Relaxed structures: amorphous SiO2/HfO2 with an oxide layer of 75% Dy and 25% Mg

Each slab has the added oxide between SiO2 below and HfO2 above. Learned potentials melted, quenched and relaxed it. DFT then relaxed only its middle, for up to 12 steps.

A slab (Dy6Hf24Mg2O107Si24), relaxed in r2SCAN:
163
Lattice="10.5 0 0 0 10.5 0 0 0 29" pbc="T T F"
O 1.267 0.123 5.469
O 2.345 2.781 5.641
O 0.49 7.967 5.574
O 6.557 0.323 5.663
O 9.202 10.196 5.71
O 3.813 0.568 5.781
O 9.549 5.747 5.962
Si 0.176 9.542 6.041
Si 2.338 1.19 6.099
O 1.743 5.409 6.126
O 5.148 8.707 6.07
O 7.135 4.186 6.287
Si 5.132 10.328 6.326
O 4.388 4.452 6.354
Si 0.481 6.482 6.359
O 7.004 6.656 6.383
Si 2.765 4.144 6.496
Si 7.849 10.387 6.594
Si 8.097 5.47 6.663
Si 6.256 7.944 7.001
Si 5.749 4.013 7.178
O 7.51 8.94 7.265
O 1.971 1.234 7.682
O 5.652 2.505 7.732
O 0.181 9.492 7.655
O 7.8 0.941 7.856
O 0.517 6.892 7.933
O 5.297 0.058 7.952
O 2.685 3.723 8.066
O 8.501 5.274 8.238
O 5.387 7.601 8.332
Si 6.307 1.23 8.503
O 5.978 4.854 8.568
Si 0.326 8.301 8.724
Si 2.272 2.344 8.812
Si 7.293 5.213 9.405
O 0.84 2.521 9.573
O 1.694 8.302 9.672
O 9.533 8.313 9.699
O 3.386 1.839 9.845
Si 5.338 7.417 9.937
O 6.616 1.622 10.067
O 3.878 6.683 10.22
O 6.708 6.479 10.279
O 7.699 4.037 10.444
O 0.033 0.057 10.482
Si 2.342 7.096 10.595
Si 0.269 1.627 10.785
O 1.346 5.896 10.815
O 5.347 8.755 10.783
Si 9.368 9.45 10.849
Si 7.679 2.5 11.005
O 7.958 10.094 11.067
O 9.304 2.214 11.178
Si 3.246 1.9 11.471
O 1.6 1.563 11.8
O 3.685 3.281 12.033
O 3.939 0.57 12.104
Mg 0.048 5.621 12.133
O 2.48 7.79 12.162
Dy 6.144 10.078 12.198
O 9.875 8.773 12.267
O 7.121 2.467 12.519
O 8.72 5.938 12.802
Mg 4.731 4.409 12.993
Dy 2.182 10.049 12.963
O 6.702 8.002 13.167
O 0.082 3.905 13.273
Si 7.426 6.597 13.463
O 6.43 5.253 13.637
Si 2.639 6.981 13.612
Si 9.631 9.496 13.719
O 0.202 0.224 13.795
Dy 8.409 3.776 13.814
O 3.946 6.069 13.756
O 1.315 6.032 13.878
O 8.134 10.008 14.069
O 2.65 8.295 14.545
Si 0.731 4.608 14.588
O 5.53 10.332 14.557
O 2.771 0.334 14.941
O 10.138 8.484 14.851
O 4.645 3.75 14.965
O 7.574 6.822 15.126
O 1.934 3.768 15.303
Hf 6.833 8.907 15.25
Hf 5.383 5.871 15.444
O 9.939 4.979 15.481
O 7.608 3.081 15.689
O 5.102 7.797 15.681
Dy 5.689 1.803 15.862
Hf 3.773 9.433 15.916
Dy 0.779 0.049 15.981
Si 3.377 3.835 16.045
Dy 9.606 7.091 16.411
O 3.527 5.396 16.581
O 7.821 8.748 16.96
O 0.396 1.763 17.094
O 3.851 2.712 17.118
O 6.241 5.217 17.102
O 5.329 10.158 17.056
O 2.402 9.436 17.345
O 10.287 9.178 17.427
Hf 7.873 3.885 17.606
O 0.887 6.208 17.64
O 6.449 2.342 17.822
O 8.536 5.818 17.996
Hf 2.82 5.975 18.549
O 4.497 7.336 18.604
O 9.525 3.645 18.809
Hf 8.51 9.203 18.795
Hf 0.209 1.945 18.991
Hf 6.016 6.071 18.99
Hf 1.025 9.266 18.98
Hf 5.026 2.742 19.109
O 4.33 4.687 19.133
Hf 5.289 9.691 19.057
Hf 10.263 5.669 19.175
O 9.667 0.316 19.262
O 7.031 0.061 19.364
O 4.416 0.859 19.396
O 9.805 7.744 19.402
O 1.715 0.634 19.535
O 6.855 4.164 19.494
O 1.63 4.495 19.463
O 6.99 7.808 19.513
O 2.023 7.601 19.566
O 0.532 2.409 21.148
O 5.776 5.909 21.138
O 5.779 9.405 21.146
O 5.778 2.415 21.153
O 0.524 5.913 21.151
O 0.525 9.404 21.153
O 3.056 2.408 21.346
O 8.305 2.412 21.341
O 3.05 5.909 21.34
O 3.053 9.407 21.341
O 8.303 5.912 21.35
O 8.304 9.413 21.354
Hf 1.941 0.658 21.632
Hf 7.192 0.662 21.637
Hf 1.94 4.158 21.631
Hf 7.189 4.162 21.631
Hf 1.935 7.659 21.635
Hf 7.191 7.661 21.631
Hf 4.524 2.409 22.736
Hf 9.776 2.411 22.73
Hf 4.526 5.908 22.723
Hf 9.774 5.91 22.739
Hf 4.524 9.406 22.729
Hf 9.776 9.41 22.74
O 0.569 0.66 23.103
O 5.818 0.658 23.104
O 0.569 4.162 23.103
O 5.818 4.165 23.104
O 0.568 7.661 23.113
O 5.817 7.655 23.099
O 3.378 0.657 23.159
O 8.629 0.667 23.165
O 3.378 4.16 23.157
O 8.627 4.159 23.16
O 3.377 7.658 23.156
O 8.626 7.662 23.165

A slab (Dy6Hf24Mg2O107Si24), relaxed in r2SCAN:
163
Lattice="10.5 0 0 0 10.5 0 0 0 29" pbc="T T F"
O 7.506 3.908 5.156
O 5.923 6.235 5.346
O 10.264 2.8 5.433
Si 8.931 3.667 5.942
Si 6.281 4.722 5.917
O 4.933 3.802 5.989
O 3.517 6.931 5.974
O 5.306 8.948 5.987
O 1.143 0.468 6.063
O 2.437 2.69 6.07
Si 5.055 7.336 6.211
O 4.754 1.205 6.281
Si 0.943 2.064 6.349
O 9.44 5.187 6.252
O 1.452 8.335 6.47
Si 3.985 2.627 6.618
O 1.377 5.684 6.794
Si 4.836 10.209 6.946
Si 2.263 7.018 6.978
Si 1.723 9.815 7.048
O 8.547 2.899 7.325
O 6.855 5.044 7.406
O 3.308 9.922 7.373
Si 10.419 5.594 7.473
O 5.298 7.05 7.798
O 0.447 2.175 7.918
O 3.798 2.827 8.223
O 10.167 6.987 8.25
O 5.816 10.239 8.252
Si 6.586 6.3 8.391
Si 9.658 3 8.503
O 7.691 7.498 8.456
O 1.031 9.946 8.47
O 2.628 7.058 8.558
O 10.247 4.505 8.655
Si 9.077 7.609 9.276
O 9.463 9.12 9.663
Si 4.067 2.47 9.768
O 6.699 5.634 9.842
Si 5.321 10.111 9.811
O 9.047 2.648 9.915
Si 0.25 10.057 9.868
Si 2.822 6.284 9.988
O 4.422 0.947 10.062
O 1.841 5.024 10.11
O 5.356 3.348 10.204
O 4.105 8.972 10.194
O 4.305 5.775 10.434
O 10.284 0.817 10.726
O 2.774 2.7 10.694
Si 5.601 4.85 10.699
O 9.016 6.84 10.709
O 6.443 9.84 10.889
O 1.367 9.522 10.966
O 2.427 7.283 11.2
Si 2.833 8.839 11.203
Si 1.889 3.912 11.297
Si 9.752 2.25 11.396
O 0.421 3.369 11.616
O 6.247 4.652 12.181
Si 8.428 6.94 12.21
O 8.406 2.757 12.258
O 6.886 7.317 12.525
O 2.7 4.53 12.568
Dy 5.564 9.069 12.737
O 3.188 9.373 12.693
Si 7.662 4.034 12.85
O 8.566 5.437 12.88
O 9.248 8.211 12.979
O 10.351 1.373 13.078
Dy 0.789 9.882 13.295
O 7.175 9.973 13.848
Si 2.867 4.755 14.184
Si 8.438 9.03 14.219
O 7.069 3.768 14.307
O 4.867 7.676 14.326
Dy 6.277 6.012 14.437
O 2.139 6.15 14.637
O 4.416 4.793 14.709
O 9.625 9.932 14.831
O 2.063 3.586 14.939
O 1.608 8.83 15.04
Hf 10.004 1.58 15.086
O 7.835 7.93 15.216
Hf 3.142 7.721 15.262
Mg 6.533 0.583 15.382
O 1.399 0.89 15.38
O 8.039 1.7 15.415
O 4.694 0.09 15.53
Dy 3.298 1.826 15.647
O 8.09 5.468 15.741
O 9.974 3.367 16.019
Hf 7.922 3.549 16.212
Dy 1.189 4.593 16.909
Hf 8.245 6.999 16.95
O 6.031 3.295 17.011
O 3.361 8.505 17.131
Dy 1.066 9.875 17.128
O 9.874 0.826 17.309
O 3.162 3.281 17.291
O 3.05 5.945 17.308
O 6.144 6.162 17.287
O 6.482 0.672 17.437
O 10.1 6.126 17.36
O 3.047 0.665 17.562
Hf 4.663 4.647 17.726
O 9.505 8.615 17.654
O 6.804 8.677 17.748
Hf 4.781 9.993 17.744
Mg 8.225 10.123 17.876
O 8.254 3.105 18.368
O 1.018 3.201 18.641
Hf 9.937 1.985 18.944
Hf 6.45 2.108 18.89
Hf 2.961 7.294 18.881
O 1.362 8.495 18.865
Hf 2.833 2.096 18.991
Hf 6.194 7.296 19.041
Hf 10.283 7.253 19.021
O 8.187 6.651 19.187
O 4.611 8.55 19.248
O 4.758 3.294 19.254
O 4.772 0.743 19.413
O 4.649 5.932 19.43
O 1.19 0.804 19.472
O 8.191 0.755 19.514
O 1.321 5.986 19.462
O 2.96 1.927 21.107
O 6.461 1.931 21.107
O 9.961 1.926 21.108
O 2.959 7.175 21.091
O 6.456 7.179 21.09
O 9.963 7.175 21.094
O 2.96 4.645 21.292
O 6.462 4.65 21.294
O 9.964 4.645 21.29
O 2.959 9.9 21.298
O 6.461 9.903 21.302
O 9.959 9.899 21.298
Hf 1.21 0.514 21.59
Hf 4.71 0.514 21.589
Hf 8.211 0.515 21.591
Hf 1.212 5.762 21.573
Hf 4.71 5.761 21.572
Hf 8.213 5.761 21.57
Hf 2.961 3.177 22.689
Hf 6.462 3.179 22.689
Hf 9.963 3.179 22.689
Hf 2.959 8.421 22.68
Hf 6.459 8.421 22.68
Hf 9.96 8.423 22.681
O 1.213 7.125 23.05
O 4.708 7.124 23.048
O 8.208 7.127 23.044
O 1.213 1.88 23.066
O 4.711 1.879 23.065
O 8.211 1.882 23.066
O 1.21 4.324 23.108
O 4.71 4.322 23.105
O 8.214 4.324 23.104
O 1.208 9.567 23.111
O 4.708 9.565 23.109
O 8.211 9.567 23.113

A slab (Dy6Hf24Mg2O107Si24), relaxed in r2SCAN:
163
Lattice="10.5 0 0 0 10.5 0 0 0 29" pbc="T T F"
O 0.204 5.249 5.382
O 2.096 7.242 5.515
O 9.776 2.42 5.637
O 10 7.893 5.738
O 7.37 8.236 5.72
O 7.091 1.838 5.782
O 8.949 10.359 5.846
O 4.869 7.239 5.851
Si 0.604 6.722 6.003
Si 10.411 3.842 6.219
Si 8.625 1.405 6.269
Si 8.78 8.806 6.319
O 4.255 3.054 6.387
Si 3.409 7.758 6.36
O 3.461 9.398 6.385
Si 6.324 7.329 6.573
Si 5.748 2.313 6.67
O 1.421 3.504 6.802
O 7.015 5.874 6.762
O 9.135 4.276 7.132
O 5.224 0.851 7.191
Si 2.862 2.906 7.309
Si 3.783 0.12 7.416
O 2.651 1.291 7.378
O 6.499 3.457 7.542
Si 7.624 4.631 7.586
O 0.657 6.54 7.62
O 3.221 7.095 7.838
O 8.755 1.414 7.912
O 6.136 8.044 8.037
O 8.639 8.682 7.967
Si 1.826 6.92 8.661
O 3.176 3.6 8.767
Si 7.291 8.768 8.927
O 3.758 9.966 8.877
O 7.843 4.937 9.15
O 7.026 10.352 9.174
Si 8.42 0.751 9.313
O 1.665 8.336 9.446
O 2.114 5.837 9.809
O 9.556 10.229 9.859
Si 2.642 9.533 9.983
Si 2.649 4.328 10.118
O 7.463 7.625 10.106
O 8.372 2.036 10.266
Si 8.096 6.067 10.342
O 1.589 0.158 10.502
O 9.655 6.245 10.603
O 1.354 3.563 10.731
Si 0.089 10.294 11.117
O 3.577 9.047 11.232
O 3.793 4.459 11.252
O 7.31 5.529 11.723
Si 8.824 2.155 11.815
O 9.976 1.008 12.018
O 0.173 9.038 12.071
O 5.092 0.568 12.202
Si 0.827 3.539 12.279
O 9.69 3.453 12.259
Dy 0.11 6.931 12.334
Dy 4.412 6.494 12.411
O 7.363 2.208 12.483
Si 4.125 9.791 12.608
Mg 3.585 3.135 12.794
O 1.749 2.427 13.009
O 1.079 4.937 13.068
O 2.37 6.997 13.113
Si 6.102 1.457 13.17
Si 7.555 5.597 13.393
O 4.767 8.508 13.38
O 8.92 6.436 13.631
O 3.008 10.273 13.661
O 5.173 2.617 13.837
O 6.002 6.034 13.821
O 3.53 4.755 13.915
O 6.836 0.371 14.078
Si 2.259 5.786 14.243
O 7.663 4.367 14.497
Dy 1.092 0.882 14.566
O 9.448 1.133 14.577
Si 8.053 0.642 15.127
Dy 5.351 4.413 15.233
Hf 3.572 8.783 15.255
O 1.055 5.786 15.369
O 3.3 6.629 15.433
Dy 9.601 4.674 15.734
O 1.783 9.597 15.804
O 8.143 9.642 15.791
O 1.216 2.502 15.949
O 4.895 9.755 16.122
O 7.405 1.641 16.229
O 8.655 6.508 16.479
Hf 9.452 8.42 16.68
O 3.399 4.317 17.119
Hf 2.239 6.224 17.242
O 6.066 4.566 17.434
O 3.195 8.081 17.421
O 10.321 10.327 17.387
Dy 6.562 9.914 17.509
O 0.762 4.679 17.635
O 0.628 7.673 17.585
Hf 1.961 2.955 17.682
O 8.676 3.922 17.729
O 5.905 7.725 17.679
O 5.384 1.329 17.879
Hf 1.763 9.509 17.912
O 2.384 0.954 18.026
Hf 7.075 2.594 17.987
Hf 7.25 6.298 18.039
O 8.422 8.454 18.277
O 8.1 1.077 18.803
O 3.384 6.117 18.994
Hf 9.977 0.793 19.134
Hf 4.593 4.455 19.105
Hf 9.993 4.638 19.248
Hf 4.508 7.917 19.168
Hf 4.102 0.88 19.301
O 0.401 2.616 19.352
O 3.366 2.857 19.362
O 8.622 6.077 19.409
Mg 9.95 7.686 19.444
O 3.199 9.528 19.435
O 5.704 9.683 19.596
O 6.082 3.015 19.697
O 5.868 6.133 19.677
O 0.502 9.613 19.686
O 0.691 6.129 19.761
O 4.681 0.92 21.331
O 9.932 0.921 21.329
O 4.681 4.42 21.332
O 9.932 4.419 21.327
O 4.682 7.919 21.328
O 9.931 7.926 21.329
O 1.96 0.924 21.524
O 7.21 0.918 21.529
O 1.96 4.423 21.526
O 7.208 4.417 21.526
O 1.959 7.925 21.521
O 7.209 7.921 21.527
Hf 0.846 2.673 21.812
Hf 6.094 2.667 21.815
Hf 0.846 6.175 21.809
Hf 6.095 6.169 21.814
Hf 0.843 9.674 21.81
Hf 6.095 9.67 21.815
Hf 3.429 0.921 22.915
Hf 8.683 0.919 22.917
Hf 3.431 4.422 22.917
Hf 8.682 4.418 22.913
Hf 3.429 7.923 22.912
Hf 8.682 7.922 22.915
O 2.284 2.674 23.341
O 4.726 2.67 23.289
O 7.535 2.67 23.343
O 9.977 2.673 23.285
O 2.285 6.175 23.336
O 4.728 6.174 23.288
O 7.537 6.169 23.337
O 9.978 6.174 23.282
O 2.279 9.674 23.34
O 4.72 9.67 23.283
O 7.53 9.67 23.348
O 9.973 9.674 23.285

A slab (Dy6Hf24Mg2O107Si24), relaxed in r2SCAN:
163
Lattice="10.5 0 0 0 10.5 0 0 0 29" pbc="T T F"
O 7.592 0.254 5.343
O 5.003 0.852 5.333
O 8.409 8.034 5.348
O 2.281 0.068 5.619
O 10.147 10.115 5.569
O 7.334 5.437 5.72
O 4.732 4.597 5.783
O 6.743 2.852 5.889
Si 8.635 9.6 5.87
Si 6.46 1.243 6.003
Si 3.574 0.929 6.132
O 3.147 2.494 6.086
O 2.041 4.934 6.057
O 9.927 5.965 6.153
Si 8.407 6.592 6.179
Si 6.264 4.363 6.338
Si 3.355 4.049 6.471
Si 0.918 10.482 6.518
Si 0.693 5.272 6.924
O 0.814 1.424 7.24
O 8.428 9.501 7.48
O 3.861 0.274 7.607
O 6.341 0.931 7.596
O 0.218 3.897 7.589
O 7.872 6.981 7.671
O 0.94 9.397 7.721
O 5.873 8.886 7.787
O 6.105 4.55 7.97
O 3.555 4.084 8.097
O 1.153 6.205 8.152
Si 7.405 8.448 8.175
Si 5.293 10.36 8.248
Si 0.314 2.493 8.33
O 9.287 2.164 8.723
Si 4.897 4.13 9.011
Si 0.767 9.41 9.352
O 4.862 2.662 9.69
Si 1.367 6.551 9.709
O 5.36 0.076 9.829
O 2.932 7.044 9.796
O 7.669 8.483 9.777
O 0.882 2.293 9.868
O 0.511 7.934 9.93
O 10.065 10.385 9.869
Si 9.795 1.455 10.126
O 2.092 10.064 10.072
O 4.769 5.189 10.224
O 5.342 7.816 10.405
Si 4.247 6.686 10.615
Si 5.105 1.416 10.684
O 1.077 5.348 10.687
Si 6.822 8.025 11.096
Mg 1.511 3.636 11.306
O 9.296 1.872 11.536
O 3.8 0.96 11.605
O 6.315 1.833 11.619
O 7.228 6.476 11.563
Si 2.474 10.409 11.593
O 3.973 6.67 12.236
O 6.821 9.06 12.303
O 2.9 9.062 12.373
O 1.473 0.731 12.548
O 7.56 3.955 12.811
O 2.615 3.539 12.854
Si 7.325 5.62 12.926
Si 6.653 2.565 13.051
Si 3.555 7.912 13.301
Dy 9.759 0.873 13.392
O 5.211 2.999 13.656
O 7.448 1.392 13.841
Dy 3.305 1.725 13.846
Dy 3.951 4.931 13.822
O 9.669 9.274 13.794
O 6.03 5.774 13.909
O 8.548 6.095 13.866
O 2.579 7.013 14.221
O 4.719 8.504 14.207
Dy 6.369 9.87 14.261
Mg 9.306 4.415 14.433
O 10.033 2.645 14.549
Si 9.296 9.154 15.327
O 4.708 0.715 15.439
O 1.923 1.993 15.404
O 0.734 4.592 15.394
O 7.747 8.575 15.484
Si 0.702 2.968 15.633
Dy 7.148 6.396 15.739
O 9.456 0.212 15.904
O 3.627 4.749 15.922
Dy 1.419 6.516 15.926
O 8.427 4.675 16.124
O 10.238 8.162 16.241
O 0.136 2.787 17.209
Hf 4.446 0.898 17.357
O 5.49 2.772 17.477
O 5.419 6.33 17.53
O 5.593 9.532 17.553
Hf 4.195 4.311 17.742
O 2.713 6.587 17.696
O 3.029 9.726 17.702
Hf 9.305 1.014 17.784
O 3.014 2.563 17.788
O 8.167 2.642 17.848
O 0.082 6.121 17.805
O 8.053 6.394 17.847
Hf 9.271 4.457 17.921
O 8.444 9.654 17.974
Hf 4.288 8.015 18.105
Hf 9.42 7.866 18.185
O 0.483 0.793 18.864
O 5.65 0.924 19.197
Hf 1.634 2.624 19.186
Hf 6.7 2.68 19.234
Hf 1.535 6.11 19.286
Hf 6.687 6.19 19.334
O 0.523 8.145 19.295
Hf 6.84 9.731 19.269
Hf 1.829 9.773 19.315
O 0.427 4.27 19.354
O 5.624 4.464 19.376
O 2.928 4.53 19.554
O 5.65 7.972 19.582
O 8.167 0.956 19.72
O 8.152 4.529 19.676
O 2.852 0.97 19.828
O 8.175 7.935 19.822
O 3.021 8.014 19.764
O 1.769 2.721 21.387
O 7.018 2.724 21.398
O 1.767 6.225 21.392
O 7.014 6.226 21.404
O 1.765 9.716 21.387
O 7.012 9.72 21.4
O 4.298 2.72 21.589
O 9.545 2.722 21.593
O 4.297 6.22 21.585
O 9.543 6.222 21.592
O 4.294 9.717 21.594
O 9.541 9.717 21.596
Hf 3.185 0.968 21.871
Hf 8.433 0.969 21.882
Hf 3.183 4.469 21.87
Hf 8.431 4.47 21.885
Hf 3.18 7.968 21.873
Hf 8.427 7.97 21.887
Hf 0.523 2.718 22.976
Hf 5.768 2.718 22.982
Hf 0.518 6.218 22.978
Hf 5.762 6.219 22.985
Hf 0.521 9.716 22.977
Hf 5.766 9.717 22.985
O 1.816 0.966 23.341
O 1.816 4.465 23.345
O 4.621 0.97 23.405
O 7.063 0.971 23.353
O 9.876 0.97 23.405
O 4.62 4.472 23.402
O 7.062 4.466 23.36
O 9.875 4.472 23.407
O 1.816 7.971 23.352
O 4.619 7.966 23.405
O 7.063 7.974 23.365
O 9.874 7.966 23.409

A slab (Dy6Hf24Mg2O107Si24), relaxed in r2SCAN:
163
Lattice="10.5 0 0 0 10.5 0 0 0 29" pbc="T T F"
O 1.678 7.81 5.193
O 2.26 10.498 5.426
O 1.025 2.388 5.636
O 1.518 5.007 5.691
O 9.948 6.637 5.659
O 4.038 8.484 5.845
O 7.526 5.428 5.964
Si 1.042 6.544 5.975
Si 2.509 8.99 5.951
Si 2.102 1.363 6.301
O 3.497 2.172 6.291
O 5.216 6.1 6.326
O 5.747 3.474 6.366
Si 0.705 3.779 6.411
O 9.637 4.157 6.384
O 5.687 0.768 6.451
Si 9.001 5.64 6.513
Si 6.244 4.941 6.812
Si 4.978 2.168 6.906
Si 4.938 7.596 6.854
O 6.199 8.6 7.126
O 2.074 9.091 7.504
O 1.365 6.654 7.574
Si 6.011 10.142 7.592
O 1.629 1.094 7.85
O 0.963 3.523 8.013
O 8.922 6.267 8.005
O 4.189 7.248 8.222
O 7.383 0.137 8.26
O 9.574 1.588 8.309
O 6.573 4.87 8.419
O 4.911 2.234 8.549
Si 1.471 7.997 8.499
O 4.709 10.22 8.618
Si 0.591 2.062 8.653
O 10.448 8.305 8.926
Si 8.236 1.189 9.128
Si 9.216 7.25 9.262
O 7.411 2.519 9.422
Si 4.596 1.023 9.626
O 7.683 7.74 9.631
Si 6.982 4.023 9.756
Si 3.932 7.502 9.78
O 2.391 8.01 9.848
O 3.129 1.25 10.18
O 0.75 2.13 10.243
O 8.712 0.319 10.416
O 5.173 8.337 10.415
O 3.79 6.067 10.574
O 9.791 6.59 10.622
O 5.63 4.047 10.662
O 8.17 4.622 10.654
O 5.566 0.825 10.923
Si 6.665 7.85 10.896
Si 2.104 2.067 11.133
Si 4.972 5.306 11.405
O 2.658 3.493 11.646
O 6.186 6.432 11.614
Si 9.178 5.444 11.653
O 7.507 8.811 11.907
Si 8.482 10.201 11.883
O 10.471 4.677 12.156
Dy 1.905 5.457 12.396
O 1.954 1.244 12.487
Si 5.905 0.734 12.55
O 9.804 9.682 12.626
O 7.563 0.803 12.658
O 4.413 4.968 12.854
O 8.388 6.153 12.882
O 2.133 7.549 13.281
O 5.431 9.881 13.282
O 5.426 2.049 13.358
Dy 3.355 2.849 13.82
Dy 1.384 10.183 13.799
Dy 9.06 7.989 14.046
Dy 6.254 5.625 14.115
O 1.898 4.54 14.45
O 4.7 7.305 14.377
Si 3.123 7.692 14.575
O 3.143 9.291 14.9
O 2.461 1.221 15.021
Hf 5.881 8.997 15.11
O 7.838 9.676 15.081
O 7.268 7.233 15.163
O 4.842 3.771 15.324
O 10.329 9.885 15.297
Dy 6.694 2.349 15.373
O 7.541 4.47 15.429
O 10.08 6.488 15.353
O 2.408 7.002 15.844
O 5.463 0.44 15.88
Si 8.979 10.46 15.975
O 8.603 1.538 16.089
Hf 1.283 5.453 16.074
Hf 3.525 0.234 16.366
Hf 8.551 5.906 16.518
O 4.971 8.525 16.84
O 3.418 2.055 17.322
Hf 4.533 3.732 17.282
O 2.759 4.93 17.482
O 10.126 4.904 17.454
O 8.848 10.118 17.559
O 6.281 2.742 17.672
O 8.452 7.372 17.77
O 5.88 5.406 17.855
O 2.557 10.279 18.044
Mg 8.072 1.519 18.241
Hf 5.111 7.3 18.437
O 3.197 7.646 18.994
Hf 8.714 8.854 19.073
O 8.349 3.18 19.244
O 6.5 8.402 19.213
O 0.161 8.518 19.225
Hf 2.76 1.707 19.261
O 1.304 3.326 19.357
O 4.069 3.445 19.367
Hf 6.584 4.287 19.509
Hf 10.028 4.314 19.468
Hf 2.725 5.074 19.529
Hf 1.946 9.134 19.56
Mg 6.001 10.177 19.744
O 7.843 0.274 19.811
O 7.971 5.582 19.944
O 1.243 0.576 20.018
O 4.329 0.623 19.967
O 0.886 5.799 19.994
O 4.613 5.826 20.01
O 2.686 4.469 21.619
O 6.188 4.469 21.621
O 9.688 4.471 21.623
O 2.688 9.719 21.608
O 6.185 9.721 21.609
O 9.688 9.724 21.607
O 2.687 1.745 21.803
O 6.187 1.746 21.806
O 9.687 1.75 21.804
O 2.688 6.993 21.814
O 6.188 6.993 21.812
O 9.688 6.996 21.803
Hf 0.936 0.631 22.09
Hf 4.436 0.629 22.089
Hf 7.937 0.632 22.089
Hf 0.936 5.878 22.103
Hf 4.437 5.879 22.104
Hf 7.938 5.878 22.105
Hf 2.687 3.211 23.199
Hf 6.187 3.211 23.201
Hf 9.688 3.212 23.203
Hf 2.688 8.467 23.195
Hf 6.188 8.468 23.195
Hf 9.688 8.466 23.19
O 0.937 2.062 23.621
O 4.435 2.062 23.619
O 7.937 2.062 23.623
O 0.938 4.505 23.575
O 4.436 4.504 23.574
O 7.936 4.504 23.577
O 0.933 7.317 23.625
O 4.438 7.318 23.628
O 7.941 7.318 23.625
O 0.936 9.757 23.561
O 4.435 9.758 23.562
O 7.934 9.757 23.558

A slab (Dy6Hf24Mg2O107Si24), relaxed in r2SCAN:
163
Lattice="10.5 0 0 0 10.5 0 0 0 29" pbc="T T F"
O 0.426 2.668 5.204
O 3.056 2.138 5.326
O 5.72 2.302 5.269
O 8.345 2.953 5.356
O 6.562 4.777 5.834
Si 6.883 3.196 5.964
Si 4.426 1.811 6.117
Si 9.728 3.36 6.064
Si 1.737 2.535 6.16
O 10.031 4.957 6.189
O 4.343 6.039 6.159
O 3.531 8.483 6.237
O 1.696 6.511 6.338
O 4.562 0.267 6.493
Si 3.181 6.99 6.739
O 1.871 3.975 6.928
Si 5.746 5.693 6.883
Si 0.891 5.282 7.029
O 1.403 1.349 7.236
O 6.633 6.939 7.371
Si 4.098 9.515 7.36
O 4.299 2.592 7.54
O 6.863 2.815 7.559
O 9.836 2.84 7.619
O 9.449 0.381 8.093
Si 0.095 1.511 8.191
O 5.412 4.876 8.245
O 5.341 8.984 8.249
Si 5.512 3.273 8.359
O 3.284 7.019 8.373
O 7.892 8.933 8.421
O 2.936 9.624 8.511
O 0.522 5.616 8.568
Si 6.588 8.017 8.575
Si 8.599 10.128 9.21
Si 2.811 8.246 9.377
O 1.268 7.898 9.715
O 7.562 0.722 9.773
O 0.369 1.688 9.789
O 5.549 2.954 9.917
Si 0.668 6.411 9.958
O 6.266 7.375 10.017
O 5.011 0.531 10.452
O 9.648 6.681 10.489
O 9.34 9.404 10.471
O 3.622 8.331 10.762
O 3.711 4.531 10.942
Si 6.541 0.546 10.998
O 2.396 0.763 11.008
O 1.407 5.683 11.188
Si 1.068 1.683 11.274
Si 4.898 3.508 11.298
Si 9.309 8.058 11.36
Si 6.433 7.981 11.501
Si 3.887 0.789 11.587
O 6.694 9.547 11.577
O 1.444 3.214 11.661
Si 2.367 4.549 11.903
O 7.875 7.431 11.939
O 4.208 2.279 12.145
O 6.884 1.546 12.19
O 6.154 4.065 12.152
Si 3.723 8.506 12.395
O 0.327 1.065 12.567
O 5.216 7.613 12.565
O 10.163 8.049 12.667
O 4.06 10.096 12.676
Dy 9.095 5.478 12.79
Si 7.039 2.954 13.025
O 8.62 3.33 12.996
O 2.493 8.074 13.239
O 2.867 4.711 13.396
Dy 0.805 9.589 13.786
O 7.475 5.79 13.966
O 0.07 5.072 14.284
Dy 10.156 2.343 14.51
O 6.357 2.829 14.45
Hf 5.873 6.693 14.563
O 9.829 0.114 15.11
O 0.437 7.764 15.182
O 4.418 8.086 15.281
O 7.021 8.091 15.359
O 2.192 10.039 15.412
Dy 3.29 3.992 15.45
Si 0.396 6.144 15.452
O 1.639 2.447 15.567
O 5.252 5.353 15.834
Mg 8.931 8.052 15.848
Mg 2.483 8.143 15.877
O 8.606 2.285 16.038
O 4.304 2.082 16.131
O 1.868 5.823 16.142
O 6.8 0.422 16.432
Hf 6.406 2.351 16.389
O 9.54 6.183 16.401
Hf 5.585 9.275 16.378
Hf 2.526 0.978 16.713
Hf 9.128 0.533 16.99
O 8.611 9.084 17.488
O 3.982 9.92 17.492
O 0.545 0.629 17.681
O 7.461 4.156 17.694
O 3.672 4.419 17.719
O 0.48 4.284 17.889
O 1.976 7.926 17.85
O 5.842 8.032 17.88
Dy 5.681 5.739 18.032
Hf 9.244 5.341 18.236
Hf 2.065 5.748 18.299
O 5.743 2.221 18.45
O 2.622 1.848 18.671
O 8.746 1.64 18.756
O 7.755 6.621 18.899
O 3.85 6.684 18.992
O 0.199 6.623 19.083
Hf 3.981 8.663 19.147
Dy 0.489 2.536 19.194
Hf 7.526 8.534 19.238
Hf 3.971 3.143 19.268
Hf 0.572 8.583 19.264
Hf 7.409 2.973 19.388
O 9.149 4.11 19.846
O 2.289 4.334 19.858
O 5.723 4.347 19.85
O 9.299 9.391 19.861
O 2.247 9.501 19.872
O 5.785 9.472 19.858
O 0.503 3.046 21.479
O 4.006 3.046 21.476
O 7.513 3.043 21.479
O 0.503 8.297 21.468
O 4.005 8.298 21.469
O 7.509 8.293 21.471
O 0.503 0.324 21.663
O 4.007 0.324 21.665
O 7.506 0.321 21.66
O 0.501 5.571 21.671
O 4.003 5.57 21.672
O 7.506 5.57 21.672
Hf 2.253 9.71 21.949
Hf 9.255 9.703 21.949
Hf 2.251 4.456 21.962
Hf 5.754 4.458 21.963
Hf 9.254 4.453 21.966
Hf 5.755 9.707 21.953
Hf 0.503 1.789 23.058
Hf 4.006 1.792 23.058
Hf 7.507 1.786 23.058
Hf 0.502 7.045 23.055
Hf 4.002 7.046 23.055
Hf 7.504 7.043 23.058
O 2.256 3.083 23.433
O 5.753 3.084 23.433
O 9.255 3.08 23.441
O 2.251 8.337 23.421
O 5.75 8.338 23.427
O 9.254 8.335 23.427
O 2.254 0.642 23.478
O 5.759 0.642 23.481
O 9.253 0.637 23.479
O 2.251 5.896 23.486
O 5.754 5.898 23.485
O 9.252 5.894 23.488
